Relaxed structures: Fm-3m Pt(111) on Pm-3m Pd3Sn(111)

4 cells of Pt(111) on 1 of Pd3Sn(111), with [1-10] along [10-1]; the film is strained by +1.5% and +1.5% in the plane and −1.8% along its normal. The learned potential PET-MAD placed the film on the substrate, for up to three pairs of terminations. DFT then relaxed up to 6 Å on each side of the interface, with the rest of the substrate held and the rest of the film rigid, and the same atoms of each slab alone.

The interface (Pd15Pt24Sn5), relaxed in r2SCAN+rVV10:
44
Lattice="5.647 0 0 -2.8235 4.8905 0 0 0 35.84" pbc="T T F"
Sn -0.003 3.262 6.626
Pd 1.412 0.815 6.716
Pd 4.245 0.813 6.724
Pd 2.825 3.265 6.716
Sn -2.82 4.889 8.948
Pd 1.4 2.45 8.966
Pd -1.41 2.452 8.971
Pd -0.001 4.886 8.971
Pd 0 1.63 11.253
Sn 2.824 1.63 11.253
Pd -1.412 4.075 11.253
Pd 1.412 4.075 11.253
Pd 1.41 0.812 13.54
Pd 4.233 0.819 13.539
Pd 2.82 3.264 13.541
Sn -0.001 3.26 13.551
Pd 2.822 0.002 15.818
Sn 5.642 0.003 15.822
Pd 1.406 2.444 15.817
Pd 4.229 2.451 15.819
Pt 0.003 1.633 18.084
Pt 2.826 1.628 18.089
Pt -1.409 4.075 18.09
Pt 1.411 4.069 18.083
Pt 1.404 0.818 20.334
Pt 4.229 0.817 20.331
Pt -0.008 3.263 20.345
Pt 2.816 3.264 20.334
Pt -2.818 4.885 22.54
Pt -1.407 2.438 22.558
Pt 1.42 2.438 22.556
Pt 0.007 4.886 22.558
Pt 0.027 1.612 24.753
Pt 2.85 1.612 24.753
Pt -1.385 4.058 24.753
Pt 1.439 4.058 24.753
Pt 1.44 0.799 26.96
Pt 4.263 0.799 26.96
Pt 0.028 3.244 26.96
Pt 2.852 3.244 26.96
Pt -1.382 2.433 29.206
Pt 1.442 2.433 29.206
Pt -2.794 4.878 29.206
Pt 0.03 4.878 29.206

The strained slab of Fm-3m Pt(111) alone (Pt24), relaxed in r2SCAN+rVV10:
24
Lattice="5.647 0 0 -2.8235 4.8905 0 0 0 25.6" pbc="T T F"
Pt -0.037 1.652 7.261
Pt 2.786 1.652 7.261
Pt -1.449 4.098 7.261
Pt 1.374 4.098 7.261
Pt 1.378 0.833 9.51
Pt 4.201 0.833 9.51
Pt -0.034 3.278 9.51
Pt 2.789 3.278 9.51
Pt 2.816 0.001 11.71
Pt 5.639 0.001 11.71
Pt 1.404 2.446 11.71
Pt 4.227 2.446 11.71
Pt -0.001 1.627 13.903
Pt 2.822 1.627 13.903
Pt -1.413 4.072 13.903
Pt 1.41 4.072 13.903
Pt 1.411 0.814 16.11
Pt 4.235 0.814 16.11
Pt 0 3.259 16.11
Pt 2.823 3.259 16.11
Pt 0.002 0.003 18.357
Pt 2.825 0.003 18.357
Pt -1.41 2.448 18.357
Pt 1.413 2.448 18.357
